Relaxed structures: Hg0.5625Zn0.1875Cd0.25S0.75Se0.25/Hg0.0625Zn0.125Cd0.8125Se on InP(001)

Each layer is strained to the substrate's lattice, and an alloy is one quasirandom cell.

Bulk Hg0.5625Zn0.1875Cd0.25S0.75Se0.25, strained in its (001) plane (4 Cd, 9 Hg, 12 S, 4 Se and 3 Zn atoms), relaxed in r2SCAN+rVV10:
32
Lattice="8.3226 0 0 0 8.3226 0 0 0 11.6112" pbc="T T T"
Hg 4.146 0.13 0.675
Hg 0.017 4.105 0.729
Zn 4.131 4.065 0.728
Hg 0.027 0.116 0.8
S 6.094 4.064 2.033
S 2.215 4.1 2.069
S 2.121 0.031 2.243
S 6.208 0.022 2.2
Hg 6.137 6.148 3.526
Cd 6.198 2.09 3.642
Hg 2.176 6.163 3.564
Hg 2.138 2.124 3.716
S 8.297 2.109 5.044
Se 8.313 6.283 5.068
S 4.202 2.203 5.196
S 4.161 6.093 5.215
Zn 4.202 4.131 6.525
Hg 4.154 8.305 6.502
Cd 8.275 4.128 6.557
Hg 0.054 0.111 6.651
Se 2.192 3.991 7.949
S 6.108 4.127 7.879
S 6.218 0.044 8.026
S 2.14 0.165 8.12
Hg 2.126 6.231 9.348
Cd 6.171 6.203 9.318
Zn 2.115 2.064 9.506
Cd 6.203 2.13 9.466
S 0.111 2.082 10.74
S 4.048 2.232 10.863
Se 8.287 6.278 10.865
Se 4.178 6.127 11.019

Bulk Hg0.0625Zn0.125Cd0.8125Se, strained in its (001) plane (13 Cd, 1 Hg, 16 Se and 2 Zn atoms), relaxed in r2SCAN+rVV10:
32
Lattice="8.3226 0 0 0 8.3226 0 0 0 12.6089" pbc="T T T"
Cd 4.176 0.029 0.738
Hg 8.307 0.036 0.748
Cd 4.177 4.121 0.749
Cd 8.307 4.124 0.765
Se 2.093 0.005 2.352
Se 6.225 0.001 2.377
Se 2.074 4.153 2.365
Se 6.248 4.159 2.39
Cd 2.043 2.068 3.975
Cd 6.274 2.069 3.982
Cd 2.04 6.253 3.984
Cd 6.271 6.253 3.986
Se 4.159 2.08 5.522
Se 4.164 6.239 5.549
Se 8.319 1.974 5.638
Se 8.306 6.361 5.665
Cd 4.191 0.014 7.137
Zn 8.295 0.026 7.135
Cd 4.197 4.144 7.13
Cd 8.292 4.154 7.12
Se 1.971 0.003 8.558
Se 6.35 0.109 8.667
Se 2.084 4.163 8.667
Se 6.245 4.052 8.776
Cd 2.079 2.049 10.215
Zn 6.265 2.053 10.198
Cd 2.069 6.278 10.204
Cd 6.252 6.272 10.196
Se 4.282 2.066 11.673
Se 8.216 2.095 11.687
Se 0 6.224 11.804
Se 4.159 6.243 11.79

A superlattice of the two layers (25 Cd, 17 Hg, 19 S, 29 Se and 6 Zn atoms), relaxed in r2SCAN:
96
Lattice="8.3226 0 0 0 8.3226 0 0 0 36.32" pbc="T T T"
Hg 4.149 0 0.619
Hg 8.314 4.197 0.711
Zn 4.164 4.184 0.779
Hg 0.01 8.305 0.905
S 2.209 4.158 2.056
S 6.108 4.165 2.074
S 2.152 8.319 2.242
S 6.17 8.305 2.22
Hg 2.137 2.139 3.643
Cd 6.187 2.111 3.576
Hg 2.178 6.158 3.62
Hg 6.131 6.179 3.659
S 8.295 2.105 4.986
Se 0.008 6.291 5.121
S 4.196 2.228 5.15
S 4.14 6.115 5.274
Hg 4.149 0.051 6.498
Zn 4.198 4.123 6.529
Cd 8.278 4.092 6.539
Hg 0.052 0.159 6.65
Se 2.189 3.987 7.938
S 6.111 4.118 7.859
S 6.217 0.046 8.013
S 2.136 0.168 8.111
Hg 2.126 6.23 9.332
Cd 6.163 6.197 9.293
Cd 6.188 2.132 9.449
Zn 2.116 2.063 9.486
S 0.106 2.097 10.694
S 4.041 2.217 10.84
Se 8.28 6.267 10.836
Se 4.178 6.12 11.003
Hg 0.013 0.131 12.335
Hg 4.159 0.121 12.282
Zn 4.128 4.043 12.31
Hg 0.033 4.097 12.314
S 6.097 4.031 13.602
S 2.22 4.081 13.658
S 2.094 0.043 13.792
S 6.233 0.056 13.778
Hg 6.145 6.146 15.019
Hg 2.178 6.182 15.1
Hg 2.125 2.103 15.304
Cd 6.206 2.104 15.268
Se 8.304 6.179 16.588
S 8.307 2.124 16.684
S 4.182 6.208 16.692
S 4.187 2.111 16.791
Hg 8.319 0.004 18.117
Cd 4.15 8.282 18.135
Cd 0.012 4.131 18.229
Cd 4.156 4.199 18.247
Se 6.229 8.315 19.747
Se 2.069 4.181 19.847
Se 6.26 4.169 19.825
Se 2.082 8.294 19.76
Cd 2.052 2.04 21.369
Cd 6.265 2.047 21.367
Cd 6.279 6.278 21.389
Cd 2.036 6.277 21.454
Se 4.163 2.076 22.922
Se 8.316 1.96 23.017
Se 4.184 6.24 22.968
Se 8.289 6.356 23.089
Cd 4.199 0.018 24.541
Zn 8.295 0.029 24.526
Cd 4.203 4.136 24.534
Cd 8.297 4.128 24.507
Se 1.969 0.005 25.937
Se 6.361 0.114 26.053
Se 2.08 4.162 26.06
Se 6.258 4.049 26.171
Cd 2.05 2.043 27.596
Zn 6.273 2.048 27.581
Cd 2.044 6.286 27.584
Cd 6.279 6.279 27.572
Se 4.277 2.038 29.011
Se 8.207 2.063 29.085
Se 4.164 6.264 29.129
Se 8.322 6.261 29.21
Cd 4.194 4.116 30.633
Cd 4.192 0.028 30.706
Cd 8.298 4.124 30.719
Hg 8.298 0.046 30.825
Se 2.107 4.115 32.249
Se 6.221 4.147 32.311
Se 2.138 0.021 32.352
Se 6.184 0.009 32.41
Cd 2.098 2.11 33.949
Cd 2.11 6.187 33.861
Cd 6.212 6.199 33.945
Cd 6.218 2.117 33.972
Se 0.004 2.035 35.514
Se 0.022 6.298 35.456
Se 4.152 2.248 35.586
Se 4.137 6.09 35.555
